Relaxed structures: P-1 HfZrO4(001) [baddeleyite (001)] on I23 Bi12GeO20(100)

4 cells of HfZrO4(001) on 1 of Bi12GeO20(100), with [100] along [001]; the film is strained by −1.2% and −2.6% in the plane and +1.6% along its normal. The learned potential PET-MAD placed the film on the substrate, for up to three pairs of terminations. DFT then relaxed up to 6 Å on each side of the interface, with the rest of the substrate held and the rest of the film rigid, and the same atoms of each slab alone.

The interface (48 Bi, 4 Ge, 32 Hf, 208 O and 32 Zr atoms), relaxed in r2SCAN+rVV10:
324
Lattice="10.1127 0 0 0 10.1127 0 0 0 56" pbc="T T F"
O 3.459 5.045 7.375
O 6.66 5.066 7.378
Bi 5 3.392 7.832
Bi 5.116 6.715 7.832
Bi 6.849 0.262 7.877
Bi 3.261 9.844 7.88
O 7.903 2.098 8.201
O 2.202 8.006 8.196
O 0.222 3.726 8.332
O 9.889 6.387 8.332
O 5.136 1.267 8.522
O 4.972 8.838 8.528
Bi 1.959 4.95 8.878
Bi 8.158 5.164 8.884
Bi 9.818 1.906 9.144
O 3.146 3.088 9.079
O 6.968 7.024 9.084
Bi 0.289 8.207 9.145
O 2.481 0.173 9.746
O 7.629 9.938 9.745
O 5.867 3.922 9.843
O 4.243 6.187 9.841
Bi 3.268 1.909 10.878
O 8.792 2.553 10.918
Ge 5.055 5.056 10.941
O 1.318 7.559 10.916
Bi 6.843 8.205 10.878
Bi 6.854 1.759 11.181
O 1.328 2.568 11.164
O 8.782 7.541 11.168
Bi 3.256 8.353 11.181
O 3.977 4.139 11.97
O 6.13 5.974 11.974
O 7.649 0.158 12.404
O 2.467 9.956 12.402
Bi 0.152 1.771 12.842
Bi 8.288 4.904 12.788
Bi 1.825 5.208 12.788
Bi 9.961 8.342 12.842
O 7.036 3.077 12.997
O 3.077 7.036 12.997
O 4.934 1.349 13.517
O 5.179 8.764 13.517
O 9.99 3.708 13.574
O 0.123 6.405 13.574
O 1.98 1.98 14.094
O 8.133 8.133 14.094
Bi 5.208 3.286 14.248
Bi 4.904 6.827 14.248
Bi 3.231 0.152 14.303
Bi 6.881 9.961 14.303
O 2.557 4.934 14.725
O 7.556 5.179 14.725
O 9.09 1.023 15.05
O 1.023 9.09 15.05
Bi 1.771 3.231 15.921
Bi 8.342 6.881 15.921
O 6.405 2.5 15.951
O 3.708 7.613 15.951
Ge 0 0 16.073
O 3.708 2.5 16.196
Bi 8.342 3.231 16.226
Bi 1.771 6.881 16.226
O 6.405 7.613 16.196
O 1.023 1.023 17.096
O 9.09 9.09 17.096
O 7.556 4.934 17.422
O 2.557 5.179 17.422
Bi 6.881 0.152 17.844
Bi 3.231 9.961 17.844
Bi 4.904 3.286 17.898
Bi 5.208 6.827 17.898
O 8.133 1.98 18.053
O 1.98 8.133 18.053
O 5.179 1.349 18.63
O 0.123 3.708 18.573
O 9.99 6.405 18.573
O 4.934 8.764 18.63
O 3.077 3.077 19.15
O 7.036 7.036 19.15
Bi 9.961 1.771 19.305
Bi 0.152 8.342 19.305
Bi 1.825 4.904 19.359
Bi 8.288 5.208 19.359
O 2.5 0.123 19.781
O 7.613 9.99 19.781
O 6.079 4.033 20.107
O 4.033 6.079 20.107
Bi 3.286 1.825 20.978
O 8.764 2.557 21.007
O 1.349 7.556 21.007
Bi 6.827 8.288 20.978
Ge 5.056 5.056 21.13
Bi 6.827 1.825 21.282
O 1.349 2.557 21.252
O 8.764 7.556 21.252
Bi 3.286 8.288 21.282
O 4.014 4.04 22.128
O 5.972 6.117 22.219
O 7.641 0.192 22.509
O 2.494 9.91 22.488
Bi 0.179 1.764 22.907
Bi 1.766 5.157 22.917
O 7.007 3.182 23.032
Bi 9.847 8.309 22.994
Bi 8.282 4.978 23.217
O 3.041 6.988 23.154
O 4.887 1.353 23.43
O 5.096 8.735 23.548
O 10.001 3.681 23.706
O 0.195 6.41 23.739
O 2.122 1.97 24.01
O 8.009 7.975 24.036
Bi 4.85 6.789 24.204
Bi 5.192 3.236 24.303
Bi 3.337 0.126 24.369
Bi 6.926 9.915 24.428
O 2.518 4.915 24.867
O 9.063 0.785 25.222
O 7.59 4.983 25.208
O 1.158 9.137 25.235
O 6.407 1.94 25.546
Bi 1.893 3.113 25.895
Bi 1.847 7.105 26.162
O 3.849 7.73 26.174
Ge 10.047 9.896 26.282
Bi 7.954 2.876 26.436
Bi 7.441 7.002 26.356
O 3.905 2.992 26.461
O 9.135 8.511 26.933
O 0.641 0.832 27.529
O 5.889 5.993 27.57
O 6.404 3.434 27.833
O 6.097 8.742 27.767
O 1.383 8.362 27.94
O 0.845 3.716 27.961
O 2.825 6.107 28.027
O 8.474 6.164 28.048
O 3.313 0.988 28.079
O 8.113 1.274 28.119
Zr 4.573 7.369 28.278
Zr 4.625 2.45 28.367
Zr 9.813 7.58 28.813
Zr 9.791 2.306 28.913
Hf 6.913 5.009 29.126
Hf 2.068 9.984 29.072
Hf 6.984 9.973 29.107
Hf 1.941 4.827 29.256
O 3.582 3.691 29.483
O 8.577 3.781 29.516
O 3.644 8.732 29.497
O 8.607 8.866 29.607
O 5.496 1.079 29.857
O 0.412 6.032 30.034
O 5.353 6.161 30.076
O 0.491 0.95 30.166
O 0.819 3.439 30.512
O 5.987 3.626 30.462
O 0.849 8.545 30.464
O 6.087 8.705 30.541
O 2.822 0.674 30.903
O 7.911 0.794 30.917
O 7.844 5.85 30.864
O 2.737 5.659 31.015
Hf 4.435 9.616 31.315
Hf 4.454 4.607 31.392
Hf 9.413 4.604 31.362
Hf 9.467 9.655 31.429
Zr 6.608 2.095 31.737
Zr 1.601 2.032 31.835
Zr 1.57 7.119 31.805
Zr 6.59 7.167 31.789
O 3.229 8.243 32.147
O 3.234 3.184 32.15
O 8.234 3.249 32.19
O 8.268 8.274 32.2
O 5.054 0.975 32.705
O 10.101 0.971 32.808
O 5.045 6.023 32.788
O 10.085 6.035 32.754
O 0.495 3.585 33.065
O 5.548 3.582 33.058
O 0.514 8.638 33.063
O 5.537 8.636 33.075
O 2.278 1.421 33.749
O 7.334 1.421 33.749
O 2.278 6.477 33.749
O 7.334 6.477 33.749
Zr 4.005 2.476 34.039
Zr 9.061 2.476 34.039
Zr 4.005 7.532 34.039
Zr 9.061 7.532 34.039
Hf 1.123 4.996 34.477
Hf 6.179 4.996 34.477
Hf 1.123 10.052 34.477
Hf 6.179 10.052 34.477
O 2.85 3.961 34.772
O 7.906 3.961 34.772
O 2.85 9.018 34.772
O 7.906 9.018 34.772
O 4.627 1.034 35.469
O 9.683 1.034 35.469
O 4.627 6.09 35.469
O 9.683 6.09 35.469
O 0.092 3.502 35.697
O 5.148 3.502 35.697
O 0.092 8.558 35.697
O 5.148 8.558 35.697
O 1.87 0.575 36.39
O 6.926 0.575 36.39
O 1.87 5.631 36.39
O 6.926 5.631 36.39
Hf 3.597 4.596 36.687
Hf 8.653 4.596 36.687
Hf 3.597 9.653 36.687
Hf 8.653 9.653 36.687
Zr 0.718 2.059 37.126
Zr 5.774 2.059 37.126
Zr 0.718 7.115 37.126
Zr 5.774 7.115 37.126
O 2.442 3.116 37.417
O 7.498 3.116 37.417
O 2.442 8.173 37.417
O 7.498 8.173 37.417
O 4.189 0.961 38.121
O 9.246 0.961 38.121
O 4.189 6.018 38.121
O 9.246 6.018 38.121
O 4.738 3.582 38.354
O 9.794 3.582 38.354
O 4.738 8.638 38.354
O 9.794 8.638 38.354
O 1.426 1.432 39.057
O 6.482 1.432 39.057
O 1.426 6.488 39.057
O 6.482 6.488 39.057
Zr 3.153 2.487 39.347
Zr 8.209 2.487 39.347
Zr 3.153 7.543 39.347
Zr 8.209 7.543 39.347
Hf 0.271 5.007 39.785
Hf 5.327 5.007 39.785
Hf 0.271 10.063 39.785
Hf 5.327 10.063 39.785
O 1.998 3.972 40.08
O 7.054 3.972 40.08
O 1.998 9.029 40.08
O 7.054 9.029 40.08
O 3.775 1.045 40.778
O 8.831 1.045 40.778
O 3.775 6.101 40.778
O 8.831 6.101 40.778
O 4.296 3.512 41.005
O 9.352 3.512 41.005
O 4.296 8.569 41.005
O 9.352 8.569 41.005
O 1.018 0.586 41.698
O 6.074 0.586 41.698
O 1.018 5.642 41.698
O 6.074 5.642 41.698
Hf 2.744 4.607 41.995
Hf 7.801 4.607 41.995
Hf 2.744 9.664 41.995
Hf 7.801 9.664 41.995
Zr 4.922 2.07 42.435
Zr 9.978 2.07 42.435
Zr 4.922 7.126 42.435
Zr 9.978 7.126 42.435
O 1.59 3.127 42.725
O 6.646 3.127 42.725
O 1.59 8.184 42.725
O 6.646 8.184 42.725
O 3.379 0.955 43.41
O 8.436 0.955 43.41
O 3.379 6.011 43.41
O 8.436 6.011 43.41
O 3.88 3.564 43.733
O 8.937 3.564 43.733
O 3.88 8.621 43.733
O 8.937 8.621 43.733
O 0.664 1.336 44.286
O 5.721 1.336 44.286
O 0.664 6.393 44.286
O 5.721 6.393 44.286
Zr 2.292 2.485 44.693
Zr 7.348 2.485 44.693
Zr 2.292 7.541 44.693
Zr 7.348 7.541 44.693
Hf 4.515 5.019 45.092
Hf 9.571 5.019 45.092
Hf 4.515 10.075 45.092
Hf 9.571 10.075 45.092
O 1.102 3.869 45.53
O 6.158 3.869 45.53
O 1.102 8.926 45.53
O 6.158 8.926 45.53
O 3.041 1.079 46.014
O 8.098 1.079 46.014
O 3.041 6.135 46.014
O 8.098 6.135 46.014
O 3.453 3.588 46.523
O 8.509 3.588 46.523
O 3.453 8.644 46.523
O 8.509 8.644 46.523
O 0.391 0.833 46.892
O 5.447 0.833 46.892
O 0.391 5.889 46.892
O 5.447 5.889 46.892
Hf 1.893 4.689 47.427
Hf 6.95 4.689 47.427
Hf 1.893 9.745 47.427
Hf 6.95 9.745 47.427
Zr 4.252 2.116 47.727
Zr 9.308 2.116 47.727
Zr 4.252 7.172 47.727
Zr 9.308 7.172 47.727
O 0.734 3.333 48.336
O 5.791 3.333 48.336
O 0.734 8.39 48.336
O 5.791 8.39 48.336
O 3.018 0.826 48.623
O 8.074 0.826 48.623
O 3.018 5.883 48.623
O 8.074 5.883 48.623

The strained slab of P-1 HfZrO4(001) [baddeleyite (001)] alone (32 Hf, 128 O and 32 Zr atoms), relaxed in r2SCAN+rVV10:
192
Lattice="10.1127 0 0 0 10.1127 0 0 0 34.56" pbc="T T F"
O 0.849 3.73 6.896
O 5.902 3.724 6.896
O 0.846 8.78 6.896
O 5.906 8.787 6.896
O 3.107 1.222 7.2
O 8.171 1.224 7.2
O 3.115 6.28 7.2
O 8.164 6.279 7.2
Zr 4.667 2.434 7.785
Zr 9.73 2.437 7.785
Zr 4.674 7.494 7.785
Zr 9.724 7.49 7.785
Hf 1.97 4.914 8.093
Hf 7.022 4.909 8.094
Hf 1.966 9.965 8.094
Hf 7.026 9.97 8.093
O 3.47 3.713 8.622
O 8.528 3.712 8.621
O 3.471 8.769 8.621
O 8.527 8.769 8.622
O 0.403 0.954 8.995
O 5.459 0.954 8.994
O 0.402 6.011 8.994
O 5.459 6.01 8.995
O 0.817 3.459 9.5
O 5.873 3.46 9.501
O 0.817 8.516 9.501
O 5.873 8.516 9.5
O 2.75 0.66 10.005
O 7.806 0.661 10.005
O 2.75 5.717 10.005
O 7.806 5.717 10.005
Hf 4.404 4.583 10.423
Hf 9.461 4.583 10.423
Hf 4.404 9.639 10.423
Hf 9.461 9.64 10.423
Zr 1.573 2.063 10.828
Zr 6.629 2.063 10.828
Zr 1.572 7.12 10.828
Zr 6.629 7.119 10.828
O 3.204 3.203 11.226
O 8.26 3.203 11.225
O 3.204 8.26 11.225
O 8.26 8.259 11.225
O 5.037 0.982 11.785
O 10.093 0.982 11.785
O 5.037 6.038 11.785
O 10.093 6.038 11.785
O 0.487 3.592 12.106
O 5.543 3.592 12.106
O 0.487 8.648 12.106
O 5.543 8.648 12.106
O 2.274 1.42 12.793
O 7.33 1.42 12.793
O 2.274 6.476 12.793
O 7.33 6.476 12.793
Zr 4.001 2.475 13.083
Zr 9.057 2.475 13.083
Zr 4.001 7.531 13.083
Zr 9.057 7.531 13.083
Hf 1.119 4.995 13.521
Hf 6.175 4.995 13.521
Hf 1.119 10.051 13.521
Hf 6.175 10.051 13.521
O 2.846 3.961 13.816
O 7.902 3.961 13.816
O 2.846 9.017 13.816
O 7.902 9.017 13.816
O 4.623 1.033 14.513
O 9.679 1.033 14.513
O 4.623 6.089 14.513
O 9.679 6.089 14.513
O 0.088 3.501 14.741
O 5.144 3.501 14.741
O 0.088 8.557 14.741
O 5.144 8.557 14.741
O 1.866 0.574 15.434
O 6.922 0.574 15.434
O 1.866 5.63 15.434
O 6.922 5.63 15.434
Hf 3.592 4.596 15.731
Hf 8.649 4.596 15.731
Hf 3.592 9.652 15.731
Hf 8.649 9.652 15.731
Zr 0.713 2.058 16.17
Zr 5.77 2.058 16.17
Zr 0.713 7.115 16.17
Zr 5.77 7.115 16.17
O 2.438 3.115 16.461
O 7.494 3.115 16.461
O 2.438 8.172 16.461
O 7.494 8.172 16.461
O 4.185 0.961 17.165
O 9.242 0.961 17.165
O 4.185 6.017 17.165
O 9.242 6.017 17.165
O 4.733 3.581 17.398
O 9.79 3.581 17.398
O 4.733 8.637 17.398
O 9.79 8.637 17.398
O 1.422 1.431 18.101
O 6.478 1.431 18.101
O 1.422 6.487 18.101
O 6.478 6.487 18.101
Zr 3.149 2.486 18.391
Zr 8.205 2.486 18.391
Zr 3.149 7.542 18.391
Zr 8.205 7.542 18.391
Hf 0.267 5.006 18.829
Hf 5.323 5.006 18.829
Hf 0.267 10.062 18.829
Hf 5.323 10.062 18.829
O 1.994 3.971 19.124
O 7.05 3.971 19.124
O 1.994 9.028 19.124
O 7.05 9.028 19.124
O 3.771 1.044 19.822
O 8.827 1.044 19.822
O 3.771 6.1 19.822
O 8.827 6.1 19.822
O 4.292 3.512 20.049
O 9.348 3.512 20.049
O 4.292 8.568 20.049
O 9.348 8.568 20.049
O 1.014 0.585 20.742
O 6.07 0.585 20.742
O 1.014 5.641 20.742
O 6.07 5.641 20.742
Hf 2.74 4.606 21.039
Hf 7.797 4.606 21.039
Hf 2.74 9.663 21.039
Hf 7.797 9.663 21.039
Zr 4.918 2.069 21.479
Zr 9.974 2.069 21.479
Zr 4.918 7.125 21.479
Zr 9.974 7.125 21.479
O 1.586 3.126 21.769
O 6.642 3.126 21.769
O 1.586 8.183 21.769
O 6.642 8.183 21.769
O 3.375 0.954 22.454
O 8.431 0.954 22.454
O 3.375 6.01 22.454
O 8.431 6.01 22.454
O 3.876 3.563 22.777
O 8.932 3.563 22.777
O 3.876 8.62 22.777
O 8.932 8.62 22.777
O 0.66 1.335 23.33
O 5.717 1.335 23.33
O 0.66 6.392 23.33
O 5.717 6.392 23.33
Zr 2.288 2.484 23.736
Zr 7.344 2.484 23.736
Zr 2.288 7.54 23.736
Zr 7.344 7.54 23.736
Hf 4.511 5.018 24.136
Hf 9.567 5.018 24.136
Hf 4.511 10.074 24.136
Hf 9.567 10.074 24.136
O 1.097 3.869 24.574
O 6.154 3.869 24.574
O 1.097 8.925 24.574
O 6.154 8.925 24.574
O 3.037 1.078 25.058
O 8.093 1.078 25.058
O 3.037 6.134 25.058
O 8.093 6.134 25.058
O 3.449 3.587 25.567
O 8.505 3.587 25.567
O 3.449 8.643 25.567
O 8.505 8.643 25.567
O 0.387 0.832 25.936
O 5.443 0.832 25.936
O 0.387 5.888 25.936
O 5.443 5.888 25.936
Hf 1.889 4.688 26.471
Hf 6.946 4.688 26.471
Hf 1.889 9.745 26.471
Hf 6.946 9.745 26.471
Zr 4.248 2.115 26.771
Zr 9.304 2.115 26.771
Zr 4.248 7.171 26.771
Zr 9.304 7.171 26.771
O 0.73 3.333 27.38
O 5.787 3.333 27.38
O 0.73 8.389 27.38
O 5.787 8.389 27.38
O 3.014 0.825 27.667
O 8.07 0.825 27.667
O 3.014 5.882 27.667
O 8.07 5.882 27.667

The interface (48 Bi, 4 Ge, 32 Hf, 208 O and 32 Zr atoms), relaxed in r2SCAN+rVV10:
324
Lattice="10.1127 0 0 0 10.1127 0 0 0 56" pbc="T T F"
O 3.459 5.045 7.372
O 6.66 5.066 7.374
Bi 5 3.392 7.828
Bi 5.116 6.715 7.828
Bi 6.849 0.262 7.873
Bi 3.261 9.844 7.876
O 7.903 2.098 8.197
O 2.202 8.006 8.192
O 0.222 3.726 8.328
O 9.889 6.387 8.328
O 5.136 1.267 8.519
O 4.972 8.838 8.525
Bi 1.959 4.95 8.874
Bi 8.158 5.164 8.88
Bi 9.818 1.906 9.14
O 3.146 3.088 9.076
O 6.968 7.024 9.08
Bi 0.289 8.207 9.141
O 2.481 0.173 9.742
O 7.629 9.938 9.741
O 5.867 3.922 9.84
O 4.243 6.187 9.838
Bi 3.268 1.909 10.874
O 8.792 2.553 10.915
Ge 5.055 5.056 10.937
O 1.318 7.559 10.912
Bi 6.843 8.205 10.874
Bi 6.854 1.759 11.178
O 1.328 2.568 11.16
O 8.782 7.541 11.164
Bi 3.256 8.353 11.177
O 3.977 4.139 11.967
O 6.13 5.974 11.97
O 7.649 0.158 12.401
O 2.467 9.956 12.399
Bi 0.152 1.771 12.838
Bi 8.288 4.904 12.784
Bi 1.825 5.208 12.784
Bi 9.961 8.342 12.838
O 7.036 3.077 12.993
O 3.077 7.036 12.993
O 4.934 1.349 13.513
O 5.179 8.764 13.513
O 9.99 3.708 13.57
O 0.123 6.405 13.57
O 1.98 1.98 14.09
O 8.133 8.133 14.09
Bi 5.208 3.286 14.245
Bi 4.904 6.827 14.245
Bi 3.231 0.152 14.299
Bi 6.881 9.961 14.299
O 2.557 4.934 14.721
O 7.556 5.179 14.721
O 9.09 1.023 15.047
O 1.023 9.09 15.047
O 6.405 2.5 15.947
Bi 1.771 3.231 15.918
Bi 8.342 6.881 15.918
O 3.708 7.613 15.947
Ge 0 0 16.07
O 3.708 2.5 16.192
Bi 8.342 3.231 16.222
Bi 1.771 6.881 16.222
O 6.405 7.613 16.192
O 1.023 1.023 17.093
O 9.09 9.09 17.093
O 7.556 4.934 17.418
O 2.557 5.179 17.418
Bi 6.881 0.152 17.84
Bi 3.231 9.961 17.84
Bi 4.904 3.286 17.895
Bi 5.208 6.827 17.895
O 8.133 1.98 18.049
O 1.98 8.133 18.049
O 5.179 1.349 18.626
O 0.123 3.708 18.57
O 9.99 6.405 18.57
O 4.934 8.764 18.626
O 3.077 3.077 19.146
O 7.036 7.036 19.146
Bi 9.961 1.771 19.301
Bi 0.152 8.342 19.301
Bi 1.825 4.904 19.356
Bi 8.288 5.208 19.356
O 2.5 0.123 19.777
O 7.613 9.99 19.777
O 6.079 4.033 20.103
O 4.033 6.079 20.103
Bi 3.286 1.825 20.974
O 8.764 2.557 21.003
O 1.349 7.556 21.003
Bi 6.827 8.288 20.974
Ge 5.056 5.056 21.126
O 1.349 2.557 21.249
O 8.764 7.556 21.249
Bi 6.827 1.825 21.278
Bi 3.286 8.288 21.278
O 6.097 6.075 22.123
O 4.144 3.996 22.218
O 7.622 0.204 22.483
O 2.473 9.922 22.503
Bi 8.348 4.953 22.91
Bi 9.936 8.345 22.901
Bi 0.263 1.802 22.989
O 3.107 6.934 23.032
O 7.076 3.119 23.157
Bi 1.834 5.131 23.215
O 5.228 8.763 23.424
O 5.018 1.381 23.545
O 9.919 3.703 23.734
O 0.11 6.429 23.7
O 2.098 2.134 24.032
O 7.988 8.143 24.002
Bi 5.268 3.324 24.209
Bi 4.921 6.88 24.299
Bi 3.192 0.202 24.42
Bi 6.777 9.987 24.363
O 7.589 5.202 24.856
O 8.971 0.966 25.243
O 2.533 5.126 25.199
O 1.061 9.312 25.223
O 3.718 8.185 25.546
Bi 8.225 6.999 25.881
O 6.258 2.372 26.184
Bi 8.261 2.993 26.154
Ge 0.082 0.203 26.287
Bi 2.676 3.105 26.355
Bi 2.166 7.248 26.433
O 6.221 7.115 26.477
O 1.004 1.567 26.961
O 4.23 4.141 27.535
O 9.476 9.256 27.52
O 4.032 1.409 27.768
O 3.735 6.72 27.839
O 8.758 1.775 27.932
O 9.293 6.407 27.944
O 1.622 3.929 28.037
O 7.257 3.997 28.014
O 1.966 8.824 28.118
O 6.78 9.146 28.059
Hf 5.536 2.774 28.284
Hf 5.5 7.662 28.358
Hf 0.314 2.522 28.815
Hf 0.31 7.809 28.908
Zr 3.144 0.133 29.081
Zr 8.04 0.13 29.051
Zr 3.209 5.109 29.111
Zr 8.184 5.277 29.229
O 6.471 1.405 29.477
O 1.539 6.347 29.504
O 6.532 6.429 29.465
O 1.528 1.259 29.611
O 4.628 9.001 29.836
O 4.779 3.919 30.046
O 9.725 4.067 30.017
O 9.64 9.154 30.168
O 9.28 1.589 30.462
O 4.125 6.485 30.484
O 9.296 6.694 30.502
O 4.027 1.406 30.552
O 2.304 4.263 30.873
O 2.24 9.316 30.926
O 7.311 9.429 30.905
O 7.411 4.449 31.016
Zr 5.698 0.51 31.316
Zr 0.676 0.464 31.43
Zr 0.721 5.52 31.36
Zr 5.686 5.516 31.394
Hf 3.521 8.015 31.744
Hf 3.535 2.942 31.791
Hf 8.564 2.992 31.807
Hf 8.533 8.084 31.834
O 1.863 1.863 32.207
O 6.906 1.889 32.151
O 1.894 6.886 32.194
O 6.899 6.947 32.152
O 5.063 9.128 32.706
O 0.031 4.069 32.752
O 5.07 4.078 32.779
O 0.014 9.132 32.809
O 4.591 1.506 33.073
O 9.614 1.504 33.061
O 4.582 6.559 33.061
O 9.631 6.558 33.058
O 2.774 3.64 33.734
O 7.83 3.64 33.734
O 2.774 8.697 33.734
O 7.83 8.697 33.734
Hf 1.048 2.606 34.031
Hf 6.104 2.606 34.031
Hf 1.048 7.662 34.031
Hf 6.104 7.662 34.031
Zr 3.927 0.068 34.47
Zr 8.983 0.068 34.47
Zr 3.927 5.125 34.47
Zr 8.983 5.125 34.47
O 2.202 1.126 34.761
O 7.259 1.126 34.761
O 2.202 6.182 34.761
O 7.259 6.182 34.761
O 0.455 4.027 35.465
O 5.511 4.027 35.465
O 0.455 9.084 35.465
O 5.511 9.084 35.465
O 4.963 1.591 35.698
O 10.019 1.591 35.698
O 4.963 6.647 35.698
O 10.019 6.647 35.698
O 3.218 4.497 36.402
O 8.274 4.497 36.402
O 3.218 9.554 36.402
O 8.274 9.554 36.402
Zr 1.491 0.496 36.691
Zr 6.547 0.496 36.691
Zr 1.491 5.552 36.691
Zr 6.547 5.552 36.691
Hf 4.373 3.016 37.129
Hf 9.429 3.016 37.129
Hf 4.373 8.072 37.129
Hf 9.429 8.072 37.129
O 2.646 1.982 37.424
O 7.702 1.982 37.424
O 2.646 7.038 37.424
O 7.702 7.038 37.424
O 0.869 4.11 38.122
O 5.926 4.11 38.122
O 0.869 9.167 38.122
O 5.926 9.167 38.122
O 0.348 1.522 38.349
O 5.404 1.522 38.349
O 0.348 6.578 38.349
O 5.404 6.578 38.349
O 3.626 3.651 39.042
O 8.682 3.651 39.042
O 3.626 8.708 39.042
O 8.682 8.708 39.042
Hf 1.899 2.617 39.339
Hf 6.956 2.617 39.339
Hf 1.899 7.673 39.339
Hf 6.956 7.673 39.339
Zr 4.779 0.079 39.779
Zr 9.835 0.079 39.779
Zr 4.779 5.136 39.779
Zr 9.835 5.136 39.779
O 3.054 1.137 40.069
O 8.111 1.137 40.069
O 3.054 6.193 40.069
O 8.111 6.193 40.069
O 1.307 4.038 40.774
O 6.363 4.038 40.774
O 1.307 9.094 40.774
O 6.363 9.094 40.774
O 0.759 1.602 41.006
O 5.815 1.602 41.006
O 0.759 6.658 41.006
O 5.815 6.658 41.006
O 4.07 4.508 41.71
O 9.127 4.508 41.71
O 4.07 9.565 41.71
O 9.127 9.565 41.71
Zr 2.343 0.507 42
Zr 7.399 0.507 42
Zr 2.343 5.563 42
Zr 7.399 5.563 42
Hf 0.169 3.027 42.438
Hf 5.225 3.027 42.438
Hf 0.169 8.083 42.438
Hf 5.225 8.083 42.438
O 3.498 1.992 42.733
O 8.554 1.992 42.733
O 3.498 7.049 42.733
O 8.554 7.049 42.733
O 1.687 4.141 43.405
O 6.743 4.141 43.405
O 1.687 9.198 43.405
O 6.743 9.198 43.405
O 1.201 1.572 43.732
O 6.257 1.572 43.732
O 1.201 6.629 43.732
O 6.257 6.629 43.732
O 4.39 3.777 44.27
O 9.446 3.777 44.27
O 4.39 8.833 44.27
O 9.446 8.833 44.27
Hf 2.77 2.642 44.685
Hf 7.826 2.642 44.685
Hf 2.77 7.698 44.685
Hf 7.826 7.698 44.685
Zr 0.53 0.101 45.087
Zr 5.587 0.101 45.087
Zr 0.53 5.157 45.087
Zr 5.587 5.157 45.087
O 3.956 1.272 45.535
O 9.012 1.272 45.535
O 3.956 6.328 45.535
O 9.012 6.328 45.535
O 2.006 4.02 46.006
O 7.062 4.02 46.006
O 2.006 9.077 46.006
O 7.062 9.077 46.006
O 1.62 1.542 46.533
O 6.676 1.542 46.533
O 1.62 6.598 46.533
O 6.676 6.598 46.533
O 4.653 4.275 46.888
O 9.709 4.275 46.888
O 4.653 9.331 46.888
O 9.709 9.331 46.888
Zr 3.179 0.44 47.476
Zr 8.235 0.44 47.476
Zr 3.179 5.497 47.476
Zr 8.235 5.497 47.476
Hf 0.814 3.006 47.697
Hf 5.87 3.006 47.697
Hf 0.814 8.062 47.697
Hf 5.87 8.062 47.697
O 4.381 1.786 48.357
O 9.438 1.786 48.357
O 4.381 6.842 48.357
O 9.438 6.842 48.357
O 2.044 4.258 48.627
O 7.101 4.258 48.627
O 2.044 9.314 48.627
O 7.101 9.314 48.627
